Relaxed structures: Si0.375Ge0.5625Sn0.0625/Si0.03125Ge0.96875 on Ge(001)

Each layer is strained to the substrate's lattice, and an alloy is one quasirandom cell.

A superlattice of the two layers (Ge76Si17Sn3), relaxed in r2SCAN:
96
Lattice="7.9903 0 0 0 7.9903 0 0 0 33.7053" pbc="T T T"
Ge 3.912 4.008 0.618
Ge 0.088 3.996 0.656
Ge 4.009 7.976 0.745
Ge 7.984 7.988 0.752
Ge 2.016 4.005 2.127
Sn 5.98 4.006 2.147
Ge 2.004 7.979 2.145
Ge 5.994 7.978 2.204
Ge 2.023 1.997 3.535
Si 5.974 1.925 3.598
Ge 1.984 5.993 3.579
Si 6.013 6.063 3.644
Ge 7.973 2.015 4.899
Ge 4.019 1.983 4.992
Ge 4.019 6.007 4.998
Si 7.975 5.981 4.952
Ge 7.968 0.002 6.287
Si 0.013 3.996 6.267
Si 3.99 3.994 6.347
Si 4.029 0.001 6.371
Ge 2.001 0.015 7.646
Si 1.972 3.982 7.619
Si 6.004 0.014 7.703
Ge 6.027 3.981 7.677
Ge 1.971 2.017 9.046
Ge 1.891 5.972 8.971
Si 6.105 6.015 8.991
Si 6.022 1.978 9.067
Ge 4.015 1.989 10.441
Si 7.973 1.989 10.412
Sn 4.012 5.994 10.442
Si 7.976 6.01 10.401
Ge 0.045 4 11.729
Ge 7.979 0.006 11.807
Ge 3.927 3.902 11.917
Ge 4.008 0.085 11.96
Ge 1.96 0.02 13.275
Ge 6.032 0.022 13.339
Ge 1.933 3.981 13.275
Sn 6.039 3.988 13.372
Ge 1.945 1.993 14.709
Ge 1.95 6.003 14.688
Si 6.031 1.898 14.809
Si 6.033 6.105 14.79
Ge 3.995 1.976 16.082
Ge 3.998 6.018 16.077
Si 7.982 6.046 16.126
Ge 7.979 1.947 16.182
Ge 4.001 3.999 17.473
Ge 7.978 4.037 17.483
Si 0.017 7.951 17.532
Ge 3.969 7.989 17.52
Ge 1.996 4.006 18.885
Ge 5.987 4.005 18.904
Ge 1.969 7.978 18.922
Ge 6.013 7.978 18.886
Ge 1.987 2.006 20.303
Ge 5.998 1.993 20.298
Ge 1.998 5.983 20.326
Ge 5.985 5.995 20.321
Ge 3.993 1.997 21.709
Ge 7.987 2.002 21.721
Ge 3.993 5.991 21.735
Ge 7.986 5.987 21.727
Ge -0.001 0 23.13
Ge 3.991 0.005 23.133
Ge 3.994 3.988 23.139
Ge 7.986 3.993 23.137
Ge 1.995 0.001 24.545
Ge 5.991 0.001 24.542
Ge 5.995 3.992 24.548
Ge 1.99 3.991 24.551
Ge 1.991 1.993 25.963
Ge 5.997 1.996 25.957
Ge 1.992 5.995 25.96
Ge 5.996 5.992 25.953
Ge 3.998 2.001 27.36
Ge 7.985 1.974 27.384
Ge 3.998 5.987 27.36
Ge 7.986 6.015 27.382
Ge 4.006 0 28.758
Si 7.98 0 28.754
Ge 0.001 3.993 28.78
Ge 3.995 3.994 28.781
Ge 1.967 0.002 30.11
Ge 6.024 0.001 30.159
Ge 1.997 3.993 30.197
Ge 5.995 3.993 30.193
Ge 1.993 1.959 31.566
Ge 6 1.988 31.598
Ge 1.989 6.032 31.557
Ge 6.004 6.001 31.589
Ge 0.017 1.974 33.002
Ge 3.982 1.963 32.99
Ge 0.017 6.015 32.997
Ge 3.981 6.027 32.967
